Relaxed crystal structures

LaCu2InO5 (I4/mcm), relaxed in r2SCAN:
{"group": "I4/mcm", "cell": {"a": 5.384, "c": 14.639}, "sites": [["La", "4d", 0, 0.5, 0], ["Cu", "8f", 0, 0, 0.1445], ["In", "4b", 0, 0.5, 0.25], ["O", "4c", 0, 0, 0], ["O", "16l", 0.1965, 0.6965, 0.1494]]}

LaCu2InO5 (Pna21), relaxed in r2SCAN:
{"group": "Pna2_1", "cell": {"a": 10.958, "b": 3.573, "c": 12.366}, "sites": [["La", "4a", 0.1952, 0.2269, 0.995], ["In", "4a", 0.032, 0.2341, 0.3316], ["Cu", "4a", 0.9675, 0.6677, 0.1259], ["Cu", "4a", 0.2415, 0.6686, 0.2266], ["O", "4a", 0.1527, 0.7481, 0.3591], ["O", "4a", 0.3055, 0.7183, 0.0831], ["O", "4a", 0.1023, 0.3633, 0.1759], ["O", "4a", 0.4095, 0.7577, 0.2819], ["O", "4a", 0.4521, 0.233, 0.4851]]}

LaCu2InO5 (P21/m), relaxed in r2SCAN:
{"group": "P2_1/m", "cell": {"a": 3.443, "b": 12.781, "c": 5.189, "beta": 98.4}, "sites": [["La", "2e", 0.6287, 0.25, 1.0628], ["In", "2a", 0, 0, 0], ["Cu", "4f", 0.3235, 0.1067, 0.5488], ["O", "2e", 0.2385, 0.25, 0.3942], ["O", "4f", 0.5598, 0.0401, 0.2715], ["O", "4f", 1.0614, 0.1442, 0.8385]]}

LaCu2InO5 (Pc), relaxed in r2SCAN:
{"group": "Pc", "cell": {"a": 12.42, "b": 7.115, "c": 10.907, "beta": 90.46}, "sites": [["La", "2a", 0, 0.9809, 0.203], ["In", "2a", 0.0228, 0.4823, 0.2182], ["In", "2a", 0.3373, 0.987, 0.0449], ["La", "2a", 0.3518, 0.4825, 0.0536], ["Cu", "2a", 0.1277, 0.2132, 0.996], ["Cu", "2a", 0.1257, 0.7007, 0.99], ["Cu", "2a", 0.2287, 0.1849, 0.2672], ["Cu", "2a", 0.2279, 0.7211, 0.2679], ["O", "2a", 0.3614, 0.2105, 0.1782], ["O", "2a", 0.3707, 0.7622, 0.1891], ["O", "2a", 0.0864, 0.2404, 0.326], ["O", "2a", 0.0723, 0.721, 0.3316], ["O", "2a", 0.179, 0.0375, 0.1247], ["O", "2a", 0.1746, 0.567, 0.1341], ["O", "2a", 0.2829, 0.2477, 0.4319], ["O", "2a", 0.2694, 0.779, 0.4313], ["O", "2a", 0.4848, 0.9599, 0.4468], ["O", "2a", 0.4934, 0.5079, 0.4184], ["La", "2a", 0.5078, 0.7838, 0.8058], ["In", "2a", 0.5181, 0.2643, 0.7925], ["In", "2a", 0.8375, 0.7644, 0.9642], ["La", "2a", 0.8509, 0.2887, 0.9588], ["Cu", "2a", 0.6243, 0.5422, 0.0126], ["Cu", "2a", 0.6289, 0.0485, 0.0226], ["Cu", "2a", 0.7277, 0.5484, 0.7379], ["Cu", "2a", 0.7313, 0.0485, 0.7481], ["O", "2a", 0.8724, 0.5435, 0.8131], ["O", "2a", 0.862, 0.998, 0.8428], ["O", "2a", 0.571, 0.5086, 0.6768], ["O", "2a", 0.5879, 0.0362, 0.6815], ["O", "2a", 0.6849, 0.6942, 0.8782], ["O", "2a", 0.6717, 0.198, 0.8832], ["O", "2a", 0.767, 0.4653, 0.579], ["O", "2a", 0.7857, -0.0048, 0.5842], ["O", "2a", 0.9982, 0.736, 0.5854], ["O", "2a", 0.9818, 0.2909, 0.566]]}

LaCu2InO5 (P1), relaxed in r2SCAN:
{"group": "P1", "cell": {"a": 6.58, "b": 3.808, "c": 38.898, "alpha": 89.8, "beta": 87.17, "gamma": 90.33}, "sites": [["La", "1a", 0.998, 0, 0.0063], ["La", "1a", 0.5095, 0.4798, 0.9928], ["La", "1a", 0.9544, -0.0127, 0.1631], ["La", "1a", 0.4543, 0.4874, 0.1576], ["La", "1a", 0.9091, -0.0185, 0.3178], ["La", "1a", 0.406, 0.4811, 0.3231], ["La", "1a", 0.8601, -0.0166, 0.4744], ["La", "1a", 0.3649, 0.4604, 0.488], ["In", "1a", 0.318, -0.0106, 0.0794], ["In", "1a", 0.8087, 0.4923, 0.0806], ["In", "1a", 0.5934, -0.0157, 0.2402], ["In", "1a", 0.1037, 0.4843, 0.2403], ["In", "1a", 0.2236, -0.023, 0.4012], ["In", "1a", 0.7155, 0.4803, 0.3999], ["In", "1a", 0.992, 0.5774, 0.5566], ["In", "1a", 0.1462, 0.5727, 0.9231], ["Cu", "1a", 0.5266, -0.1179, 0.558], ["Cu", "1a", 0.7547, 0.2228, 0.611], ["Cu", "1a", 0.2637, 0.264, 0.6075], ["Cu", "1a", 0.9482, 0.7461, 0.6521], ["Cu", "1a", 0.4452, 0.7491, 0.651], ["Cu", "1a", 0.6368, 0.2474, 0.6966], ["Cu", "1a", 0.139, 0.2516, 0.696], ["Cu", "1a", 0.8315, 0.7517, 0.7391], ["Cu", "1a", 0.3307, 0.746, 0.7392], ["Cu", "1a", 0.523, 0.2502, 0.7838], ["Cu", "1a", 0.0206, 0.2438, 0.7835], ["Cu", "1a", 0.7139, 0.7406, 0.8276], ["Cu", "1a", 0.2164, 0.7489, 0.8262], ["Cu", "1a", 0.4005, 0.2168, 0.871], ["Cu", "1a", 0.8965, 0.2731, 0.8687], ["Cu", "1a", 0.708, -0.0539, 0.9207], ["O", "1a", 0.982, -0.0063, 0.075], ["O", "1a", 0.477, 0.4905, 0.0855], ["O", "1a", 0.3495, -0.0115, 0.0256], ["O", "1a", 0.2837, -0.0129, 0.1331], ["O", "1a", 0.8018, 0.4953, 0.0272], ["O", "1a", 0.8081, 0.488, 0.1336], ["O", "1a", 0.9304, -0.0168, 0.2399], ["O", "1a", 0.4342, 0.4831, 0.24], ["O", "1a", 0.6076, -0.0128, 0.1861], ["O", "1a", 0.5762, -0.0169, 0.2942], ["O", "1a", 0.1196, 0.4874, 0.1871], ["O", "1a", 0.0882, 0.4834, 0.2933], ["O", "1a", 0.885, -0.0186, 0.4049], ["O", "1a", 0.3869, 0.4785, 0.3947], ["O", "1a", 0.2214, -0.0211, 0.3473], ["O", "1a", 0.2215, -0.0286, 0.4548], ["O", "1a", 0.7453, 0.48, 0.3467], ["O", "1a", 0.68, 0.4793, 0.4532], ["O", "1a", 0.54, -0.049, 0.5098], ["O", "1a", 0.004, 0.4952, 0.5045], ["O", "1a", 0.8263, 0.0581, 0.5636], ["O", "1a", 0.3132, 0.5079, 0.5609], ["O", "1a", 0.504, 0.9777, 0.6068], ["O", "1a", 0.0046, 0.4921, 0.6104], ["O", "1a", 0.693, 0.4793, 0.653], ["O", "1a", 0.2003, 0.0211, 0.6521], ["O", "1a", 0.3881, 0.5203, 0.6955], ["O", "1a", 0.8887, 0.9821, 0.6952], ["O", "1a", 0.5815, 0.0167, 0.7401], ["O", "1a", 0.0795, 0.4791, 0.7398], ["O", "1a", 0.2721, 0.9795, 0.7827], ["O", "1a", 0.7728, 0.5196, 0.783], ["O", "1a", 0.4673, 0.47, 0.8277], ["O", "1a", 0.9618, 0.0129, 0.827], ["O", "1a", 0.1561, 0.4997, 0.8682], ["O", "1a", 0.6555, 0.9806, 0.872], ["O", "1a", 0.3027, 0.0674, 0.9174], ["O", "1a", 0.8284, 0.4604, 0.9149], ["O", "1a", 0.6988, -0.0276, 0.9697], ["O", "1a", 0.1572, 0.5158, 0.976]]}

LaCu2InO5 (P-1), relaxed in r2SCAN:
{"group": "P-1", "cell": {"a": 6.594, "b": 3.798, "c": 29.208, "alpha": 89.49, "beta": 87.64, "gamma": 90.7}, "sites": [["La", "2i", 0.7461, 0.2498, 0.0061], ["La", "2i", 0.209, 0.7437, 0.2052], ["La", "2i", 0.7155, 0.2189, 0.2233], ["In", "2i", 0.569, 0.7413, 0.1082], ["In", "2i", 0.0647, 0.2448, 0.1057], ["In", "2i", 0.3461, 0.3332, 0.3148], ["Cu", "2i", 0.8803, 0.6375, 0.317], ["Cu", "2i", 0.111, 0.9739, 0.3867], ["Cu", "2i", 0.6205, 0.02, 0.3821], ["Cu", "2i", 0.307, 0.5007, 0.4421], ["Cu", "2i", 0.8029, 0.4987, 0.4411], ["Cu", "1b", 0, 0, 0.5], ["Cu", "1f", 0.5, 0, 0.5], ["O", "2i", 0.232, 0.7468, 0.114], ["O", "2i", 0.7349, 0.2446, 0.0991], ["O", "2i", 0.559, 0.745, 0.0369], ["O", "2i", 0.5705, 0.7313, 0.1795], ["O", "2i", 0.0927, 0.2462, 0.0347], ["O", "2i", 0.0276, 0.2394, 0.1769], ["O", "2i", 0.8919, 0.7094, 0.2528], ["O", "2i", 0.3552, 0.2544, 0.2455], ["O", "2i", 0.1805, 0.8118, 0.3242], ["O", "2i", 0.6662, 0.2605, 0.3203], ["O", "2i", 0.8588, 0.731, 0.3819], ["O", "2i", 0.3616, 0.2451, 0.3867], ["O", "2i", 0.0507, 0.2329, 0.4422], ["O", "2i", 0.5598, 0.7734, 0.4414], ["O", "2i", 0.7496, 0.2692, 0.5004]]}

LaInO3 (Pnma), relaxed in r2SCAN:
{"group": "Pnma", "cell": {"a": 12.393, "b": 3.825, "c": 6.626}, "sites": [["La", "4c", 0.0125, 0.25, 0.2483], ["In", "4c", 0.2483, 0.25, 0.5849], ["O", "4c", 0.0811, 0.25, 0.5965], ["O", "4c", 0.2357, 0.25, 0.2516], ["O", "4c", 0.4156, 0.25, 0.569]]}

LaCu2InO5 (Pc), relaxed in r2SCAN:
{"group": "Pc", "cell": {"a": 12.689, "b": 3.561, "c": 10.7, "beta": 89.94}, "sites": [["La", "2a", 0.998, 0.9175, 0.195], ["La", "2a", 0.807, 0.5698, 0.9449], ["In", "2a", 0.3225, 0.9678, 0.024], ["In", "2a", 0.4811, 0.5249, 0.7733], ["Cu", "2a", 0.115, 0.4018, 0.9737], ["Cu", "2a", 0.2177, 0.3833, 0.2474], ["Cu", "2a", 0.6873, 0.0965, 0.7228], ["Cu", "2a", 0.5847, 0.1012, 0.9958], ["O", "2a", 0.3486, 0.4713, 0.155], ["O", "2a", 0.0721, 0.4091, 0.3143], ["O", "2a", 0.1703, 0.079, 0.1056], ["O", "2a", 0.26, 0.5199, 0.4148], ["O", "2a", 0.9711, 0.4146, 0.0467], ["O", "2a", 0.454, 0.0058, 0.9046], ["O", "2a", 0.729, 0.0745, 0.0609], ["O", "2a", 0.6329, 0.4143, 0.8562], ["O", "2a", 0.5419, 0.9747, 0.1644], ["O", "2a", 0.83, 0.0731, 0.7959]]}

LaCu2InO5 (Pnma), relaxed in r2SCAN:
{"group": "Pnma", "cell": {"a": 11.207, "b": 7.382, "c": 5.29}, "sites": [["La", "4c", 0.1552, 0.25, 0.1813], ["Cu", "8d", 0.1085, 0.5067, 0.7034], ["In", "4c", 0.3968, 0.25, 0.701], ["O", "4a", 0, 0, 0], ["O", "4c", 0.0723, 0.25, 0.6331], ["O", "4c", 0.3589, 0.25, 0.3105], ["O", "8d", 0.1984, 0.5458, 0.3953]]}
